Relaxed crystal structures

Ti5Mn4 (I4/mmm), relaxed in r2SCAN:
{"group": "I4/mmm", "cell": {"a": 3.023, "c": 27.804}, "sites": [["Ti", "2a", 0, 0, 0], ["Ti", "4e", 0, 0, 0.1106], ["Ti", "4e", 0, 0, 0.2138], ["Mn", "4e", 0, 0, 0.4459], ["Mn", "4e", 0, 0, 0.3358]]}

Ti5Mn4 (I4/mmm), no spin, relaxed in r2SCAN:
{"group": "I4/mmm", "cell": {"a": 2.987, "c": 27.39}, "sites": [["Ti", "2a", 0, 0, 0], ["Ti", "4e", 0, 0, 0.107], ["Ti", "4e", 0, 0, 0.2113], ["Mn", "4e", 0, 0, 0.4458], ["Mn", "4e", 0, 0, 0.3352]]}

Ti5Mn4 (I4/mmm), relaxed in PBEsol:
{"group": "I4/mmm", "cell": {"a": 2.964, "c": 27.109}, "sites": [["Ti", "2a", 0, 0, 0], ["Ti", "4e", 0, 0, 0.108], ["Ti", "4e", 0, 0, 0.2128], ["Mn", "4e", 0, 0, 0.4459], ["Mn", "4e", 0, 0, 0.335]]}

Ti5Mn4 (P-3m1), relaxed in r2SCAN:
{"group": "P-3m1", "cell": {"a": 4.372, "c": 8.039}, "sites": [["Ti", "1a", 0, 0, 0], ["Ti", "2d", "1/3", "2/3", 0.8014], ["Ti", "2d", "1/3", "2/3", 0.4361], ["Mn", "2d", "1/3", "2/3", 0.1175], ["Mn", "2c", 0, 0, 0.3286]]}

Ti5Mn4 (R-3), relaxed in r2SCAN:
{"group": "R-3", "cell": {"a": 7.553, "c": 16.024}, "sites": [["Ti", "3a", 0, 0, 0], ["Ti", "3b", 0, 0, 0.5], ["Ti", "6c", 0, 0, 0.1719], ["Ti", "18f", 0.6559, -0.0007, 0.0566], ["Mn", "6c", 0, 0, 0.3337], ["Mn", "18f", 0.3315, -0.0009, 0.1119]]}

Ti5Mn4 (I4/mmm), relaxed in r2SCAN:
{"group": "I4/mmm", "cell": {"a": 9.182, "c": 3.148}, "sites": [["Ti", "2a", 0, 0, 0], ["Ti", "8i", 0.3152, 0, 0], ["Mn", "8h", 0.3329, 0.3329, 0]]}

Ti5Cr4 (P-3m1), relaxed in r2SCAN:
{"group": "P-3m1", "cell": {"a": 4.405, "c": 8.158}, "sites": [["Ti", "1a", 0, 0, 0], ["Ti", "2d", "1/3", "2/3", 0.7809], ["Ti", "2d", "1/3", "2/3", 0.4316], ["Cr", "2d", "1/3", "2/3", 0.1013], ["Cr", "2c", 0, 0, 0.3449]]}

Ti5Mn4 (C2/m), relaxed in r2SCAN:
{"group": "C2/m", "cell": {"a": 12.931, "b": 3.057, "c": 6.874, "beta": 106.89}, "sites": [["Ti", "2a", 0, 0, 0], ["Ti", "4i", 0.102, 0, 0.6575], ["Ti", "4i", 0.2048, 0, 0.326], ["Mn", "4i", 0.5519, 0, 0.3268], ["Mn", "4i", 0.6701, 0, -0.0044]]}

Ti5Mn4 (P-31m), relaxed in r2SCAN:
{"group": "P-31m", "cell": {"a": 7.6, "c": 5.408}, "sites": [["Ti", "1a", 0, 0, 0], ["Ti", "1b", 0, 0, 0.5], ["Ti", "2d", "1/3", "2/3", 0.5], ["Ti", "6k", 0.6561, 0, 0.1712], ["Mn", "2c", "1/3", "2/3", 0], ["Mn", "6k", 0.3327, 0, 0.3355]]}

Ti5Mn4 (P-31m), relaxed in PBEsol:
{"group": "P-31m", "cell": {"a": 7.242, "c": 5.184}, "sites": [["Ti", "1a", 0, 0, 0], ["Ti", "1b", 0, 0, 0.5], ["Ti", "2d", "1/3", "2/3", 0.5], ["Ti", "6k", 0.6544, 0, 0.1729], ["Mn", "2c", "1/3", "2/3", 0], ["Mn", "6k", 0.328, 0, 0.3282]]}
